Relaxed surfaces of GdScO3 (P63cm)

Miller indices refer to the conventional cell with roughly a = 6.2 Å, c = 12.2 Å. A slab's termination, or an adsorbate's site, needn't be the most stable one. Unless it was free, the lattice is the bulk crystal's, which may come from another functional.

A (11-20) slab (24 Gd, 72 O and 24 Sc atoms, net moment 56 μB), relaxed in r2SCAN:
120
Lattice="10.8001 0 0 0 12.2614 0 0 0 27.1289" pbc="T T F"
O 0 1.486 7.731
O 3.492 5.238 7.839
O 7.308 5.238 7.839
O 3.697 1.332 7.888
O 7.104 1.332 7.888
O 0 5.378 7.964
Sc 3.597 3.296 8.153
Sc 7.203 3.296 8.153
Sc 0 3.424 8.167
Gd 5.4 0.023 8.886
Gd 1.77 0.576 8.913
Gd 9.03 0.576 8.913
Gd 5.4 5.992 8.949
Gd 1.831 6.572 8.898
Gd 8.969 6.572 8.898
O 1.802 9.002 8.935
O 8.998 9.002 8.935
O 5.4 9.916 8.965
O 1.803 3.107 9.097
O 8.997 3.107 9.097
O 5.4 3.561 9.096
O 0 11.5 9.678
O 3.809 7.366 9.819
O 6.991 7.366 9.819
Sc 0 9.392 9.756
Sc 3.597 9.45 9.771
Sc 7.204 9.45 9.771
O 3.386 11.527 9.939
O 7.414 11.527 9.939
O 0 7.316 10.082
O 5.4 1.253 10.8
O 1.957 5.351 10.875
O 8.844 5.351 10.875
O 1.647 1.283 11.055
O 9.153 1.283 11.055
Sc 1.809 3.332 11.149
Sc 8.991 3.332 11.149
O 5.4 5.326 11.149
Sc 5.4 3.296 11.151
O 3.598 9.213 11.931
O 7.202 9.213 11.931
O 0 9.723 11.918
Gd 3.585 0.389 11.997
Gd 7.215 0.389 11.997
Gd 0 6.122 12.002
Gd 3.612 6.615 11.997
Gd 7.188 6.615 11.997
Gd 0 12.179 11.98
O 3.602 3.063 12.108
O 7.198 3.063 12.108
O 0 3.643 12.104
O 5.4 11.48 12.848
Sc 1.798 9.424 12.918
Sc 9.003 9.424 12.918
Sc 5.4 9.455 12.918
O 1.674 7.385 12.961
O 9.126 7.385 12.961
O 1.922 11.453 13.116
O 8.878 11.453 13.116
O 5.4 7.422 13.217
O 0 1.292 13.912
O 3.478 5.322 14.013
O 7.322 5.322 14.013
O 3.726 1.254 14.168
O 7.074 1.254 14.168
Sc 0 3.325 14.211
Sc 3.603 3.294 14.211
Sc 7.198 3.294 14.211
O 0 5.349 14.281
O 1.798 9.194 15.021
O 9.002 9.194 15.021
O 5.4 9.774 15.025
Gd 1.788 0.485 15.132
Gd 9.012 0.485 15.132
Gd 5.4 6.048 15.149
Gd 1.815 6.52 15.132
Gd 8.985 6.52 15.132
Gd 5.4 12.253 15.127
O 1.802 3.083 15.198
O 8.998 3.083 15.198
O 5.4 3.592 15.211
Sc 0 9.426 15.978
Sc 3.591 9.463 15.98
Sc 7.209 9.463 15.98
O 0 11.457 15.98
O 3.753 7.413 16.074
O 7.047 7.413 16.074
O 0 7.384 16.329
O 3.444 11.482 16.254
O 7.357 11.482 16.254
O 5.4 1.185 17.047
O 2.014 5.396 17.189
O 8.786 5.396 17.189
O 1.591 1.235 17.31
O 9.209 1.235 17.31
Sc 1.804 3.319 17.358
Sc 5.4 3.262 17.373
Sc 8.997 3.319 17.358
O 5.4 5.369 17.451
O 3.597 9.237 18.032
O 7.203 9.237 18.032
O 0 9.691 18.033
Gd 3.569 0.441 18.231
Gd 7.231 0.441 18.231
O 3.598 2.871 18.194
O 7.202 2.871 18.194
O 0 3.785 18.164
Gd 0 6.154 18.243
Gd 3.63 6.706 18.216
Gd 7.17 6.706 18.216
Gd 0 12.123 18.18
Sc 1.803 9.427 18.976
Sc 8.997 9.427 18.976
Sc 5.4 9.554 18.962
O 1.703 7.463 19.241
O 9.097 7.463 19.241
O 5.4 11.509 19.165
O 1.908 11.369 19.29
O 8.892 11.369 19.29
O 5.4 7.616 19.398

A (21-30) slab (36 Gd, 108 O and 36 Sc atoms, net moment 84 μB), relaxed in r2SCAN with the first 76 atoms held:
180
Lattice="12.2614 0 0 0 16.4974 0 0 0 28.514" pbc="T T F"
Sc 9.444 4.319 11.826
Sc 3.313 9.817 11.823
Gd 0.445 15.319 11.824
O 3.084 15.319 11.824
Gd 6.576 15.319 11.824
O 9.215 15.319 11.824
O 11.47 4.201 11.927
O 1.276 9.97 11.876
O 11.47 0.756 12.349
O 1.276 6.255 12.348
Sc 9.444 0.785 12.501
Sc 3.313 6.285 12.507
O 3.606 11.784 12.504
Gd 6.093 11.784 12.504
O 9.737 11.784 12.504
Gd 12.224 11.784 12.504
O 7.407 0.816 12.66
O 5.339 6.315 12.659
O 5.339 2.869 13.081
O 7.407 13.598 13.133
Sc 3.313 2.752 13.183
Gd 0.445 8.249 13.184
O 3.084 8.249 13.184
Gd 6.576 8.249 13.184
O 9.215 8.249 13.184
Sc 9.444 13.751 13.185
O 11.47 13.897 13.236
O 1.276 2.63 13.288
O 7.407 10.333 13.761
O 5.339 15.562 13.813
Gd 0.445 4.714 13.865
O 3.084 4.714 13.865
Gd 6.576 4.714 13.865
O 9.215 4.714 13.865
Sc 9.444 10.211 13.867
Sc 3.313 15.709 13.864
O 1.276 15.862 13.917
O 11.47 10.093 13.968
O 11.47 6.648 14.39
O 1.276 12.147 14.389
O 3.606 1.178 14.545
Gd 6.093 1.178 14.545
O 9.737 1.178 14.545
Gd 12.224 1.178 14.545
Sc 9.444 6.677 14.542
Sc 3.313 12.177 14.548
O 7.407 6.708 14.701
O 5.339 12.207 14.7
O 5.339 8.761 15.122
O 7.407 2.992 15.174
Sc 9.444 3.145 15.226
Sc 3.313 8.644 15.224
Gd 0.445 14.141 15.225
O 3.084 14.141 15.225
Gd 6.576 14.141 15.225
O 9.215 14.141 15.225
O 11.47 3.292 15.277
O 1.276 8.522 15.329
O 7.407 16.225 15.802
O 5.339 4.957 15.854
Sc 3.313 5.104 15.905
Gd 0.445 10.605 15.906
O 3.084 10.605 15.906
Gd 6.576 10.605 15.906
O 9.215 10.605 15.906
Sc 9.444 16.102 15.908
O 1.276 5.256 15.958
O 11.47 15.985 16.009
O 1.276 1.541 16.43
O 11.47 12.54 16.431
Sc 3.313 1.572 16.589
O 3.606 7.07 16.586
Gd 6.093 7.07 16.586
O 9.737 7.07 16.586
Gd 12.224 7.07 16.586
Sc 9.444 12.569 16.583
O 5.293 14.401 7.698
O 1.293 14.674 7.751
Sc 3.326 14.633 7.934
O 1.449 10.974 8.256
O 5.373 11 8.497
Sc 3.41 11.062 8.614
O 9.822 16.333 8.587
O 3.669 16.427 8.61
Gd 12.143 16.352 8.559
Gd 6.04 16.454 8.574
O 7.429 1.688 8.932
O 5.255 7.567 9.029
O 11.411 1.953 9.108
O 1.306 7.391 9.129
Gd 0.597 12.913 9.114
Gd 6.556 12.944 9.094
Sc 9.433 1.674 9.172
O 8.982 12.923 9.202
O 3.109 12.994 9.209
Sc 3.289 7.507 9.267
O 7.331 15.073 9.665
O 5.224 3.852 9.789
O 1.308 4.158 9.814
Gd 6.589 9.385 9.798
Gd 0.536 9.456 9.788
Sc 9.41 14.779 9.776
O 9.021 9.429 9.888
O 3.087 9.454 9.857
O 11.515 14.684 9.879
Sc 3.261 3.964 9.975
O 11.502 11.355 10.232
O 1.234 0.33 10.265
Sc 9.388 11.336 10.39
Sc 3.297 0.417 10.497
O 3.574 5.943 10.542
Gd 6.013 5.902 10.498
Gd 12.242 5.923 10.484
O 5.35 0.443 10.637
O 9.853 5.912 10.648
O 7.299 11.396 10.626
Gd 0.374 2.414 11.024
Gd 6.605 2.41 11.025
O 5.358 13.466 11.001
O 9.187 2.308 11.124
O 7.357 7.638 11.092
Sc 9.439 7.843 11.089
O 11.527 8.075 11.13
O 3.034 2.363 11.167
O 1.294 13.214 11.231
Sc 3.337 13.385 11.216
O 7.387 4.457 11.671
O 5.343 9.647 11.728
O 5.367 1.565 16.79
O 7.396 12.6 16.783
O 9.277 3.525 17.237
O 7.426 8.885 17.234
Sc 9.465 9.015 17.193
O 5.422 14.698 17.2
O 3.142 3.579 17.275
Sc 3.342 14.552 17.32
Gd 0.452 3.477 17.368
Gd 6.482 3.479 17.384
O 11.491 9.213 17.361
O 1.245 14.354 17.398
O 7.395 5.602 17.809
O 2.962 16.482 17.781
Sc 9.466 5.47 17.915
O 9.188 16.442 17.872
Gd 0.477 16.459 17.92
Gd 6.68 16.491 17.933
O 5.411 10.797 17.971
Sc 3.328 11.047 18.01
O 1.232 11.226 18.003
O 11.516 5.405 18.106
O 11.454 1.822 18.446
Sc 9.494 1.926 18.434
O 1.216 7.487 18.43
O 3.771 12.951 18.503
Sc 3.312 7.605 18.647
O 9.718 12.938 18.551
Gd 6.133 12.965 18.636
Gd 12.164 12.969 18.588
O 7.537 1.945 18.765
O 5.422 7.524 18.831
Sc 9.426 14.886 19.147
Sc 3.331 4.206 19.238
O 9.245 9.399 19.2
O 2.901 9.466 19.21
O 5.351 4.24 19.332
Gd 6.727 9.44 19.311
Gd 0.447 9.496 19.297
O 7.447 14.803 19.342
O 11.394 15.045 19.318
O 1.367 3.889 19.45
Gd 0.573 5.971 19.845
O 2.944 6.039 19.827
Gd 6.689 5.998 19.848
O 9.132 5.963 19.802
Sc 9.453 11.324 19.803
O 7.482 11.499 19.971
O 11.414 11.292 20.067
Sc 9.521 7.751 20.473
O 11.536 7.782 20.576
O 7.544 7.915 20.838

A (10-10) slab (12 Gd, 36 O and 12 Sc atoms, net moment 28 μB), relaxed in r2SCAN:
60
Lattice="6.2354 0 0 0 12.2614 0 0 0 24.6538" pbc="T T F"
O 1.792 5.276 7.696
O 4.444 11.406 7.696
O 2.112 1.299 7.839
O 4.123 7.43 7.839
Gd 6.185 0.549 7.995
O 6.18 2.935 8.041
Sc 1.87 3.291 7.965
Gd 0.05 6.679 7.995
O 0.055 9.066 8.041
Sc 4.366 9.422 7.965
Gd 3.125 6.12 9.47
Gd 3.11 12.251 9.47
O 3.058 3.622 9.63
O 5.354 5.383 9.575
O 3.177 9.753 9.63
O 0.881 11.513 9.575
O 4.997 1.257 9.702
Sc 5.131 3.321 9.666
O 1.238 7.387 9.702
Sc 1.104 9.452 9.666
O 2.143 1.279 11.246
O 4.092 7.41 11.246
O 6.202 3.107 11.448
Sc 2.037 3.328 11.427
O 0.033 9.238 11.448
Sc 4.199 9.458 11.427
Gd 6.231 0.429 11.5
O 2 5.348 11.545
Gd 0.004 6.559 11.5
O 4.236 11.478 11.545
O 5.117 5.348 13.109
O 1.118 11.478 13.109
Gd 3.113 0.429 13.154
O 3.084 3.107 13.205
Sc 5.154 3.328 13.227
Gd 3.122 6.559 13.154
O 3.151 9.238 13.205
Sc 1.081 9.458 13.227
O 5.261 1.279 13.408
O 0.974 7.41 13.408
O 1.879 1.257 14.952
Sc 2.014 3.321 14.988
O 6.176 3.622 15.024
O 4.356 7.387 14.952
Sc 4.222 9.452 14.988
O 0.059 9.753 15.024
O 2.236 5.383 15.079
O 3.999 11.513 15.079
Gd 0.007 6.12 15.184
Gd 6.228 12.251 15.184
O 3.063 2.935 16.613
O 3.173 9.066 16.613
Gd 3.068 0.549 16.659
Sc 4.988 3.291 16.689
Gd 3.168 6.679 16.659
Sc 1.248 9.422 16.689
O 5.23 1.299 16.815
O 1.005 7.43 16.815
O 4.909 5.276 16.958
O 1.326 11.406 16.958
